Relaxed crystal structures

K4SrU3O12 (Im-3m), relaxed in PBE:
{"group": "Im-3m", "cell": {"a": 8.772}, "sites": [["K", "8c", 0.25, 0.25, 0.25], ["Sr", "2a", 0, 0, 0], ["U", "6b", 0, 0.5, 0.5], ["O", "12d", 0.25, 0, 0.5], ["O", "12e", 0.2786, 0, 0]]}

LaUO4 (C2/c), relaxed in PBE:
{"group": "I2/a", "cell": {"a": 5.713, "b": 11.144, "c": 5.576, "beta": 96.33}, "sites": [["La", "4e", 0.25, 0.1208, 0], ["U", "4e", 0.25, 0.6384, 0], ["O", "8f", 0.4384, 0.5179, 0.2323], ["O", "8f", 0.0241, 0.7373, 0.2736]]}

KUO2(AsO4) (Cmme), relaxed in PBE:
{"group": "Cmme", "cell": {"a": 10.082, "b": 10.567, "c": 6.875}, "sites": [["K", "4d", 0, 0, 0.5], ["As", "4a", 0.25, 0, 0], ["U", "4g", 0, 0.25, 0.1217], ["O", "4g", 0, 0.25, 0.3872], ["O", "4g", 0, 0.25, 0.8586], ["O", "16o", 0.1536, 0.0913, 0.1491]]}
